Relaxed structures: P63/mmc Ti(0001) on Pnma LaInO3(110)

8 cells of Ti(0001) on 1 of LaInO3(110), with [11-20] along [001]; the film is strained by +0.0% and −2.3% in the plane and +0.8% along its normal. The learned potential PET-MAD placed the film on the substrate, for up to three pairs of terminations. DFT then relaxed up to 6 Å on each side of the interface, with the rest of the substrate held and the rest of the film rigid, and the same atoms of each slab alone.

The interface (In16La16O48Ti40), relaxed in r2SCAN+rVV10:
120
Lattice="5.7234 0 0 0 10.1474 0 0 0 44.8" pbc="T T F"
O 0.668 5.764 7.225
La 2.809 5.466 7.648
O 3.663 7.589 7.721
O 4.089 3.306 7.832
In 5.558 7.076 8.503
In 2.741 2.126 8.71
O 1.356 0.714 9.027
O 1.981 3.936 9.524
La 2.848 8.905 9.485
La 5.44 3.558 9.84
O 4.513 5.686 9.789
O 1.663 6.863 9.803
O 5.189 8.66 9.906
O 4.035 1.358 10.214
In 0.092 0.33 10.841
In 2.763 5.366 10.966
O 1.777 9.391 11.606
O 0.679 2.157 11.809
La 0.077 7.258 11.854
O 3.948 3.884 12.054
O 1.099 5.121 12.249
O 3.492 6.892 12.325
La 2.974 1.727 12.392
O 4.627 9.796 12.617
In 0 3.621 13.31
In 2.862 8.694 13.31
O 1.121 7.602 13.975
O 2.208 0.373 14.295
La 2.772 5.474 14.256
O 4.603 2.17 14.472
O 1.741 3.333 14.556
O 5.069 5.13 14.733
La 5.634 0.028 14.772
O 3.982 8.048 15.053
In 2.862 1.882 15.718
In 0 6.955 15.718
O 1.741 5.863 16.384
La 0.089 3.735 16.664
O 0.654 8.781 16.703
O 3.982 0.431 16.88
O 1.121 1.594 16.965
O 3.516 3.391 17.141
La 2.951 8.437 17.18
O 4.603 6.309 17.461
In 0 0.143 18.126
In 2.862 5.217 18.126
O 1.121 4.124 18.792
La 2.772 1.997 19.072
O 2.208 7.042 19.111
O 4.603 8.839 19.288
O 1.741 10.002 19.373
O 5.069 1.652 19.549
La 5.634 6.698 19.588
O 3.982 4.57 19.869
In 0 3.478 20.534
In 2.862 8.551 20.534
O 1.687 2.285 21.203
La 0.112 0.282 21.47
O 0.746 5.3 21.469
O 1.107 8.298 21.731
O 3.944 7.16 21.845
O 3.515 10.037 21.942
O 4.629 2.773 22.299
La 2.999 4.934 22.295
In 0.086 6.804 22.826
In 2.849 1.691 22.909
O 1.165 0.523 23.732
La 2.884 8.657 23.818
O 2.15 3.399 23.926
O 4.925 5.211 24.071
O 1.835 6.611 24.101
La 5.709 3 24.406
O 5.127 8.176 24.489
O 4.101 0.914 24.559
In 0.055 9.958 25.603
La 0.228 6.344 25.805
In 3.068 1.351 26.374
O 0.419 3.829 26.947
O 3.367 5.303 27.265
O 1.759 7.686 27.362
Ti 1.927 4.329 28.112
Ti 1.774 9.46 28.107
Ti 0.381 1.956 28.238
Ti 4.801 4.46 28.296
Ti 3.27 6.933 28.339
Ti 4.688 9.659 28.488
Ti 0.414 7.031 28.737
Ti 3.314 1.944 28.851
Ti 0.474 3.489 30.601
Ti 3.243 8.626 30.628
Ti 1.77 0.912 30.71
Ti 1.874 5.997 30.674
Ti 0.428 8.673 30.737
Ti 4.776 1 30.841
Ti 3.3 3.669 30.753
Ti 4.67 6.08 30.773
Ti 0.436 1.914 33.055
Ti 3.297 1.914 33.055
Ti 1.867 4.451 33.055
Ti 4.728 4.451 33.055
Ti 0.436 6.988 33.055
Ti 3.297 6.988 33.055
Ti 1.867 9.525 33.055
Ti 4.728 9.525 33.055
Ti 1.861 1.014 35.432
Ti 4.723 1.014 35.432
Ti 0.43 3.551 35.432
Ti 3.292 3.551 35.432
Ti 1.861 6.088 35.432
Ti 4.723 6.088 35.432
Ti 0.43 8.625 35.432
Ti 3.292 8.625 35.432
Ti 0.429 1.897 37.617
Ti 3.29 1.897 37.617
Ti 1.859 4.434 37.617
Ti 4.721 4.434 37.617
Ti 0.429 6.971 37.617
Ti 3.29 6.971 37.617
Ti 1.859 9.507 37.617
Ti 4.721 9.507 37.617

The strained slab of P63/mmc Ti(0001) alone (Ti40), relaxed in r2SCAN+rVV10:
40
Lattice="5.7234 0 0 0 10.1474 0 0 0 22.4" pbc="T T F"
Ti 0.48 1.899 6.654
Ti 3.34 1.899 6.657
Ti 1.91 4.436 6.655
Ti 4.771 4.436 6.655
Ti 0.48 6.972 6.654
Ti 3.341 6.973 6.657
Ti 1.911 9.51 6.655
Ti 4.774 9.509 6.656
Ti 1.908 0.995 8.822
Ti 4.773 0.996 8.822
Ti 0.479 3.532 8.821
Ti 3.34 3.533 8.823
Ti 1.91 6.069 8.822
Ti 4.773 6.069 8.823
Ti 0.48 8.604 8.823
Ti 3.341 8.607 8.823
Ti 0.482 1.908 11.2
Ti 3.344 1.908 11.2
Ti 1.913 4.445 11.2
Ti 4.775 4.445 11.2
Ti 0.482 6.981 11.2
Ti 3.344 6.981 11.2
Ti 1.913 9.518 11.2
Ti 4.775 9.518 11.2
Ti 1.907 1.008 13.577
Ti 4.769 1.008 13.577
Ti 0.477 3.545 13.577
Ti 3.338 3.545 13.577
Ti 1.907 6.081 13.577
Ti 4.769 6.081 13.577
Ti 0.477 8.618 13.577
Ti 3.338 8.618 13.577
Ti 0.475 1.89 15.762
Ti 3.337 1.89 15.762
Ti 1.906 4.427 15.762
Ti 4.767 4.427 15.762
Ti 0.475 6.964 15.762
Ti 3.337 6.964 15.762
Ti 1.906 9.501 15.762
Ti 4.767 9.501 15.762

The interface (In16La16O48Ti40), relaxed in r2SCAN+rVV10:
120
Lattice="5.7234 0 0 0 10.1474 0 0 0 44.8" pbc="T T F"
La 5.609 0.498 7.273
O 0.737 8.513 7.444
O 3.375 0.249 7.547
O 4.89 2.654 7.879
In 2.994 2.065 8.605
In 0.007 7.11 8.647
O 1.124 0.946 9.184
La 2.651 9.033 9.409
O 2.217 3.757 9.49
O 4.752 5.682 9.693
La 5.673 3.448 9.931
O 1.713 6.885 9.86
O 4.955 8.644 9.936
O 3.942 1.289 10.339
In 2.879 5.358 10.78
In 5.693 0.265 10.978
O 1.721 9.359 11.578
O 0.633 2.089 11.909
La 0.08 7.17 11.885
O 4.004 3.936 12.017
O 1.165 5.04 12.14
O 3.497 6.851 12.308
La 2.934 1.807 12.4
O 4.604 9.766 12.69
In 0 3.621 13.298
In 2.862 8.694 13.298
O 1.121 7.602 13.964
La 2.772 5.474 14.245
O 2.208 0.373 14.283
O 4.603 2.17 14.46
O 1.741 3.333 14.545
O 5.069 5.13 14.722
La 5.634 0.028 14.76
O 3.982 8.048 15.041
In 2.862 1.882 15.707
In 0 6.955 15.707
O 1.741 5.863 16.372
La 0.089 3.735 16.653
O 0.654 8.781 16.691
O 3.982 0.431 16.868
O 1.121 1.594 16.953
O 3.516 3.391 17.13
La 2.951 8.437 17.169
O 4.603 6.309 17.449
In 0 0.143 18.115
In 2.862 5.217 18.115
O 1.121 4.124 18.78
La 2.772 1.997 19.061
O 2.208 7.042 19.099
O 4.603 8.839 19.276
O 1.741 10.002 19.361
O 5.069 1.652 19.538
La 5.634 6.698 19.577
O 3.982 4.57 19.857
In 0 3.478 20.523
In 2.862 8.551 20.523
O 1.647 2.26 21.233
O 0.657 5.294 21.533
La 0.105 0.21 21.554
O 3.98 7.165 21.691
O 1.168 8.283 21.73
O 3.505 10.123 21.878
La 2.963 5.024 22.133
O 4.617 2.925 22.308
In 2.943 1.753 22.819
In 0.022 6.867 22.946
La 2.897 8.582 23.754
O 5.169 8.737 23.795
O 4.542 5.467 23.944
O 2.215 3.395 24.01
O 1.816 6.497 24.006
O 1.68 0.506 24.153
La 5.569 3.627 24.406
O 4.522 1.389 24.767
In 0.044 9.738 25.538
La 2.668 2.03 25.862
In 1.791 6.334 26.126
O 4.574 3.92 27.165
O 0.608 1.656 27.292
O 3.175 0.011 27.409
Ti 4.68 5.769 28.059
Ti 3.235 8.334 28.058
Ti 4.85 0.698 28.189
Ti 0.406 8.264 28.182
Ti 0.387 3.326 28.311
Ti 3.301 3.411 28.615
Ti 1.912 0.89 28.65
Ti 1.837 5.852 28.659
Ti 4.709 7.477 30.408
Ti 4.767 2.305 30.579
Ti 0.3 4.987 30.611
Ti 1.873 7.693 30.64
Ti 0.348 9.983 30.596
Ti 3.36 5.065 30.714
Ti 1.81 2.594 30.764
Ti 3.351 10.081 30.805
Ti 1.859 0.86 32.99
Ti 4.72 0.86 32.99
Ti 0.428 3.397 32.99
Ti 3.289 3.397 32.99
Ti 1.859 5.934 32.99
Ti 4.72 5.934 32.99
Ti 0.428 8.47 32.99
Ti 3.289 8.47 32.99
Ti 1.853 2.497 35.367
Ti 4.715 2.497 35.367
Ti 0.422 5.034 35.367
Ti 3.284 5.034 35.367
Ti 1.853 7.57 35.367
Ti 4.715 7.57 35.367
Ti 0.422 10.107 35.367
Ti 3.284 10.107 35.367
Ti 1.851 0.842 37.552
Ti 4.713 0.842 37.552
Ti 0.42 3.379 37.552
Ti 3.282 3.379 37.552
Ti 1.851 5.916 37.552
Ti 4.713 5.916 37.552
Ti 0.42 8.453 37.552
Ti 3.282 8.453 37.552
